Relaxed surfaces of Ba2Ru3O10 (C2/m)

Miller indices refer to the conventional cell with roughly a = 18.6 Å, b = 5.9 Å, c = 7.9 Å, beta = 112.6°. A slab's termination, or an adsorbate's site, needn't be the most stable one. Unless it was free, the lattice is the bulk crystal's, which may come from another functional.

A (001) slab with CH3 added as an adsorbate (16 Ba, 1 C, 3 H, 80 O and 24 Ru atoms, net moment 0.4 μB), relaxed in RPBE with the first 62 atoms held:
124
Lattice="9.7887 0 0 3.6714 11.1967 0 0 0 31.1123" pbc="T T F"
O 9.542 3.209 6.411
O 3.833 8.051 6.364
O 1.702 1.04 6.775
O 2.611 3.78 6.775
O 10.78 7.461 6.769
O 11.668 10.198 6.773
Ru 1.254 2.71 7.111
Ru 12.139 8.533 7.103
Ba 4.684 4.661 8.442
Ba 6.514 10.288 8.437
Ba 7.022 0.927 8.518
Ba 8.848 6.497 8.519
O 6.097 7.342 8.548
O 4.291 1.735 8.555
O 7.347 3.853 8.696
O 9.157 9.457 8.72
O 0.928 2.799 8.934
O 12.44 8.429 8.928
O 9.728 0.018 9.265
O 11.56 5.614 9.266
O 2.366 0.888 10.437
Ru 4.09 1.781 10.399
O 3.211 3.499 10.44
O 4.202 6.487 10.437
Ru 5.925 7.38 10.399
O 5.047 9.097 10.44
O 4.894 0 10.501
Ru 0.495 1.489 10.497
O 5.812 2.799 10.501
Ru 11.13 4.11 10.505
O 6.73 5.598 10.501
Ru 2.33 7.087 10.497
O 7.648 8.398 10.501
Ru 12.965 9.708 10.505
O 8.413 2.1 10.562
Ru 7.535 3.817 10.603
O 9.259 4.71 10.564
O 10.249 7.698 10.562
Ru 9.37 9.415 10.603
O 11.094 10.309 10.564
O 1.911 5.58 11.677
O 3.747 11.178 11.677
O 0.973 2.769 11.979
O 2.809 8.367 11.979
O 7.401 3.859 12.424
O 9.236 9.458 12.424
O 4.151 1.774 12.536
O 5.986 7.372 12.536
Ba 4.583 4.715 12.57
Ba 6.419 10.313 12.57
Ba 6.996 0.906 12.673
Ba 8.832 6.504 12.673
O 9.072 1.897 14.045
O 10.214 4.517 13.982
O 10.908 7.495 14.045
O 12.049 10.115 13.982
Ru 10.624 2.785 14.168
Ru 12.46 8.383 14.168
O 1.954 1.196 14.261
O 3.79 6.795 14.261
O 2.816 3.442 14.352
O 4.652 9.04 14.352
Ru 5.748 7.445 14.395
Ru 3.931 1.848 14.454
O 5.523 2.686 14.614
O 7.333 8.297 14.576
O 4.297 0.106 14.663
O 6.165 5.736 14.753
Ba 7.592 3.74 16.005
O 12.302 8.425 15.995
Ba 9.295 9.331 16.031
O 10.364 2.937 16.095
Ba 2.094 5.535 16.061
Ba 3.909 11.036 16.072
O 7.286 0.303 16.497
O 3.736 1.878 16.648
O 9.384 6.7 16.734
O 5.516 7.489 16.98
O 4.604 4.729 17.118
O 6.429 10.19 17.155
O 8.648 1.949 18.017
Ru 6.88 0.903 18.128
O 6.104 2.61 18.108
Ru 3.352 0.593 18.196
O 1.462 1.158 18.212
Ru 10.343 2.855 18.236
Ru 4.136 3.118 18.176
O 2.271 3.797 18.243
O 8.88 11.147 18.186
O 9.472 4.577 18.263
O 10.909 9.018 18.308
O 7.061 5.489 18.37
Ru 5.119 6.146 18.369
Ru 8.698 6.393 18.362
O 7.882 8.143 18.435
Ru 6.024 8.772 18.419
O 3.172 6.726 18.634
O 4.113 9.418 18.638
Ru 12.365 8.446 19.105
O 4.687 4.558 19.545
O 3.798 1.867 19.615
O 6.598 10.36 19.592
O 7.362 0.448 19.807
O 9.604 6.716 19.899
O 5.57 7.354 19.947
O 10.232 2.818 20.169
Ba 7.486 3.513 20.318
Ba 9.116 9.578 20.411
Ba 2.123 5.002 20.524
Ba 0.579 0.164 20.584
O 12.252 8.605 20.844
Ru 5.597 6.776 21.765
O 6.967 5.702 21.966
O 4.024 6.209 22.271
O 6.039 8.587 22.278
O 6.944 2.225 22.692
O 9.867 10.668 22.847
O 8.968 0.261 22.946
Ru 7.327 0.682 23.446
C 6.162 8.798 23.697
H 6.626 9.787 23.846
H 6.81 8.041 24.168
H 5.175 8.789 24.186
O 7.246 0.817 25.156

A (001) slab with CH3 added as an adsorbate (16 Ba, 1 C, 3 H, 80 O and 24 Ru atoms, net moment 1.8 μB), relaxed in RPBE with the first 62 atoms held:
124
Lattice="9.7887 0 0 3.6714 11.1967 0 0 0 31.1123" pbc="T T F"
O 9.542 3.209 6.411
O 3.833 8.051 6.364
O 1.702 1.04 6.775
O 2.611 3.78 6.775
O 10.78 7.461 6.769
O 11.668 10.198 6.773
Ru 1.254 2.71 7.111
Ru 12.139 8.533 7.103
Ba 4.684 4.661 8.442
Ba 6.514 10.288 8.437
Ba 7.022 0.927 8.518
Ba 8.848 6.497 8.519
O 6.097 7.342 8.548
O 4.291 1.735 8.555
O 7.347 3.853 8.696
O 9.157 9.457 8.72
O 0.928 2.799 8.934
O 12.44 8.429 8.928
O 9.728 0.018 9.265
O 11.56 5.614 9.266
O 2.366 0.888 10.437
Ru 4.09 1.781 10.399
O 3.211 3.499 10.44
O 4.202 6.487 10.437
Ru 5.925 7.38 10.399
O 5.047 9.097 10.44
O 4.894 0 10.501
Ru 0.495 1.489 10.497
O 5.812 2.799 10.501
Ru 11.13 4.11 10.505
O 6.73 5.598 10.501
Ru 2.33 7.087 10.497
O 7.648 8.398 10.501
Ru 12.965 9.708 10.505
O 8.413 2.1 10.562
Ru 7.535 3.817 10.603
O 9.259 4.71 10.564
O 10.249 7.698 10.562
Ru 9.37 9.415 10.603
O 11.094 10.309 10.564
O 1.911 5.58 11.677
O 3.747 11.178 11.677
O 0.973 2.769 11.979
O 2.809 8.367 11.979
O 7.401 3.859 12.424
O 9.236 9.458 12.424
O 4.151 1.774 12.536
O 5.986 7.372 12.536
Ba 4.583 4.715 12.57
Ba 6.419 10.313 12.57
Ba 6.996 0.906 12.673
Ba 8.832 6.504 12.673
O 9.072 1.897 14.045
O 10.214 4.517 13.982
O 10.908 7.495 14.045
O 12.049 10.115 13.982
Ru 10.624 2.785 14.168
Ru 12.46 8.383 14.168
O 1.954 1.196 14.261
O 3.79 6.795 14.261
O 2.816 3.442 14.352
O 4.652 9.04 14.352
Ru 5.751 7.445 14.412
Ru 3.933 1.849 14.45
O 5.527 2.683 14.609
O 7.33 8.3 14.589
O 4.305 0.106 14.656
O 6.166 5.731 14.742
Ba 7.605 3.72 15.998
O 12.295 8.425 15.995
Ba 9.325 9.339 16.016
O 10.365 2.927 16.09
Ba 2.081 5.525 16.051
Ba 3.911 11.057 16.066
O 7.301 0.304 16.517
O 3.738 1.879 16.637
O 9.386 6.694 16.7
O 5.527 7.484 16.957
O 4.59 4.692 17.074
O 6.448 10.239 17.105
O 8.66 1.944 18.027
O 6.108 2.603 18.112
Ru 3.366 0.612 18.191
Ru 6.892 0.901 18.151
O 1.472 1.167 18.227
Ru 4.132 3.096 18.17
O 2.274 3.791 18.248
O 9.462 4.573 18.245
O 8.888 11.161 18.188
Ru 10.341 2.855 18.265
O 7.054 5.475 18.326
Ru 5.102 6.084 18.313
Ru 8.69 6.394 18.324
Ru 6.057 8.822 18.341
O 10.916 9.022 18.302
O 7.89 8.162 18.374
O 3.178 6.713 18.6
O 4.14 9.44 18.576
Ru 12.398 8.456 19.051
O 4.687 4.521 19.523
O 3.803 1.87 19.63
O 6.623 10.374 19.571
O 7.369 0.448 19.828
O 5.582 7.366 19.837
O 9.594 6.722 19.856
O 10.235 2.833 20.182
Ba 7.465 3.573 20.333
Ba 9.096 9.557 20.422
Ba 2.194 5.016 20.53
Ba 0.645 0.13 20.622
O 12.324 8.638 20.791
Ru 5.677 7.007 21.687
O 7.016 5.868 21.845
O 4.122 6.327 22.16
O 6.046 8.628 22.263
O 6.801 2.328 22.688
O 9.845 10.665 22.847
O 9.003 0.414 22.926
Ru 7.304 0.744 23.288
O 7.367 0.907 25.183
H 5.846 2.318 25.534
H 5.351 0.595 25.708
C 6.17 1.316 25.86
H 6.422 1.35 26.931

A (001) slab (16 Ba, 80 O and 24 Ru atoms, net moment 0.9 μB), relaxed in RPBE with the first 62 atoms held:
120
Lattice="9.7887 0 0 3.6714 11.1967 0 0 0 31.1123" pbc="T T F"
O 9.542 3.209 6.411
O 3.833 8.051 6.364
O 1.702 1.04 6.775
O 2.611 3.78 6.775
O 10.78 7.461 6.769
O 11.668 10.198 6.773
Ru 1.254 2.71 7.111
Ru 12.139 8.533 7.103
Ba 4.684 4.661 8.442
Ba 6.514 10.288 8.437
Ba 7.022 0.927 8.518
Ba 8.848 6.497 8.519
O 6.097 7.342 8.548
O 4.291 1.735 8.555
O 7.347 3.853 8.696
O 9.157 9.457 8.72
O 0.928 2.799 8.934
O 12.44 8.429 8.928
O 9.728 0.018 9.265
O 11.56 5.614 9.266
O 2.366 0.888 10.437
Ru 4.09 1.781 10.399
O 3.211 3.499 10.44
O 4.202 6.487 10.437
Ru 5.925 7.38 10.399
O 5.047 9.097 10.44
O 4.894 0 10.501
Ru 0.495 1.489 10.497
O 5.812 2.799 10.501
Ru 11.13 4.11 10.505
O 6.73 5.598 10.501
Ru 2.33 7.087 10.497
O 7.648 8.398 10.501
Ru 12.965 9.708 10.505
O 8.413 2.1 10.562
Ru 7.535 3.817 10.603
O 9.259 4.71 10.564
O 10.249 7.698 10.562
Ru 9.37 9.415 10.603
O 11.094 10.309 10.564
O 1.911 5.58 11.677
O 3.747 11.178 11.677
O 0.973 2.769 11.979
O 2.809 8.367 11.979
O 7.401 3.859 12.424
O 9.236 9.458 12.424
O 4.151 1.774 12.536
O 5.986 7.372 12.536
Ba 4.583 4.715 12.57
Ba 6.419 10.313 12.57
Ba 6.996 0.906 12.673
Ba 8.832 6.504 12.673
O 9.072 1.897 14.045
O 10.214 4.517 13.982
O 10.908 7.495 14.045
O 12.049 10.115 13.982
Ru 10.624 2.785 14.168
Ru 12.46 8.383 14.168
O 1.954 1.196 14.261
O 3.79 6.795 14.261
O 2.816 3.442 14.352
O 4.652 9.04 14.352
Ru 5.751 7.445 14.412
Ru 3.933 1.849 14.451
O 5.526 2.683 14.61
O 7.33 8.299 14.589
O 4.304 0.107 14.656
O 6.165 5.731 14.742
Ba 7.606 3.726 15.997
O 12.294 8.424 15.995
Ba 9.324 9.334 16.015
O 10.369 2.932 16.089
Ba 2.081 5.525 16.053
Ba 3.909 11.056 16.067
O 7.296 0.303 16.501
O 3.732 1.878 16.636
O 9.382 6.688 16.704
O 5.526 7.482 16.962
O 4.586 4.691 17.076
O 6.445 10.238 17.106
O 8.656 1.946 18.01
Ru 6.889 0.9 18.136
O 6.105 2.602 18.105
Ru 3.363 0.61 18.19
O 1.468 1.164 18.23
Ru 4.129 3.095 18.17
O 8.885 11.159 18.181
Ru 10.337 2.853 18.265
O 2.27 3.788 18.253
O 9.458 4.571 18.255
O 7.052 5.473 18.332
Ru 5.101 6.082 18.315
Ru 8.689 6.393 18.33
Ru 6.057 8.821 18.344
O 10.916 9.02 18.299
O 7.89 8.162 18.377
O 3.176 6.711 18.605
O 4.139 9.438 18.58
Ru 12.397 8.455 19.053
O 4.685 4.517 19.524
O 3.806 1.867 19.629
O 6.622 10.375 19.572
O 7.372 0.445 19.807
O 5.586 7.364 19.834
O 9.598 6.727 19.856
O 10.227 2.823 20.181
Ba 7.465 3.555 20.331
Ba 9.1 9.565 20.424
Ba 2.191 5.012 20.541
Ba 0.637 0.127 20.627
O 12.319 8.639 20.792
Ru 5.689 7 21.684
O 7.014 5.844 21.827
O 4.125 6.342 22.151
O 6.078 8.619 22.248
O 6.849 2.28 22.69
O 9.916 10.694 22.829
O 8.962 0.415 22.931
Ru 7.309 0.755 23.435
O 7.226 0.881 25.142

A (001) slab (16 Ba, 80 O and 24 Ru atoms, net moment 1.1 μB), relaxed in r2SCAN with the first 50 atoms held:
120
Lattice="9.6542 0 0 3.6571 11.1269 0 0 0 29.1777" pbc="T T F"
O 6.655 5.567 11.85
Ru 0.486 1.469 11.856
O 5.741 2.782 11.859
Ru 10.996 4.095 11.862
Ru 2.302 6.989 11.853
O 7.57 8.345 11.859
Ru 12.837 9.701 11.865
O 8.485 11.124 11.869
O 8.309 2.082 11.998
Ru 7.454 3.787 11.984
O 9.159 4.677 11.996
O 10.135 7.629 11.996
Ru 9.289 9.343 11.993
O 10.991 10.253 12.001
O 1.933 5.512 13.029
O 3.772 11.116 13.033
O 1.022 2.738 13.293
O 2.846 8.301 13.265
O 4.045 1.793 13.77
O 7.284 3.846 13.796
Ba 4.539 4.686 13.83
O 5.869 7.353 13.754
O 9.121 9.398 13.803
Ba 6.376 10.265 13.832
Ba 6.768 0.927 14.028
Ba 8.595 6.481 14.023
O 11.8 10.042 15.149
O 8.97 1.85 15.191
O 9.973 4.479 15.166
O 10.799 7.407 15.17
Ru 10.467 2.784 15.311
Ru 12.292 8.346 15.28
O 1.923 1.199 15.479
O 2.716 3.464 15.512
O 3.75 6.761 15.456
O 4.543 9.026 15.489
Ru 3.827 1.88 15.688
Ru 5.653 7.441 15.656
O 4.319 0.183 15.818
O 5.321 2.818 15.798
O 6.147 5.746 15.802
O 7.15 8.376 15.777
Ba 7.524 3.745 16.945
Ba 9.352 9.298 16.939
Ba 1.926 5.539 17.137
Ba 3.747 11.087 17.135
O 6.999 0.827 17.165
O 10.25 2.872 17.214
O 8.836 6.379 17.172
O 12.075 8.433 17.198
O 8.593 8.46 6.874
O 6.724 2.5 7.13
O 8.704 4.877 7.408
O 6.062 5.025 7.632
O 11.45 9.647 7.732
Ru 7.375 3.896 7.85
O 9.325 10.863 7.946
O 3.343 6.763 7.955
Ru 9.628 9.116 8.01
O 1.924 1.074 8.125
O 8.99 2.345 8.136
O 1.885 3.942 8.159
O 4.296 9.34 8.426
O 10.604 7.612 8.517
Ru 2.907 8.298 8.545
Ru 1.051 2.48 8.553
Ba 4.25 4.696 9.558
O 7.24 3.805 9.675
O 8.945 9.123 9.73
Ba 6.447 10.227 9.689
Ba 6.999 0.991 9.817
O 4.251 1.78 9.929
Ba 8.733 6.391 9.933
O 6.08 7.312 9.919
O 10.459 2.794 10.388
O 12.278 8.425 10.408
O 9.55 0.063 10.626
O 11.382 5.574 10.625
O 4.135 6.438 11.65
O 2.319 0.884 11.678
Ru 4.036 1.779 11.737
O 3.159 3.488 11.706
Ru 5.851 7.34 11.717
O 4.995 9.065 11.694
O 3.587 1.936 17.712
O 5.411 7.496 17.686
O 4.499 4.742 18.011
O 6.305 10.235 18.009
Ru 6.768 0.908 18.996
O 5.956 2.625 18.975
O 6.904 5.533 18.971
Ru 8.545 6.483 18.963
O 10.344 7.522 19.032
O 7.786 8.214 18.967
O 8.747 11.112 18.973
Ru 3.239 0.564 19.133
O 8.523 1.882 19.085
Ru 4.102 3.223 19.142
O 9.36 4.592 19.051
Ru 5.08 6.185 19.139
Ru 5.909 8.735 19.144
O 11.245 10.234 19.073
Ru 10.221 2.89 19.22
Ru 12.02 8.455 19.213
O 1.412 1.157 19.274
O 2.26 3.833 19.263
O 3.22 6.741 19.275
O 4.074 9.353 19.283
O 4.689 4.668 20.385
O 6.515 10.184 20.379
O 3.785 1.867 20.5
O 5.637 7.414 20.552
O 8.796 6.413 20.797
O 6.935 0.855 20.911
Ba 7.363 3.75 20.872
Ba 9.193 9.393 20.873
Ba 9.456 0.064 21.023
Ba 11.328 5.619 21.01
O 9.98 2.963 21.077
O 11.768 8.518 21.07
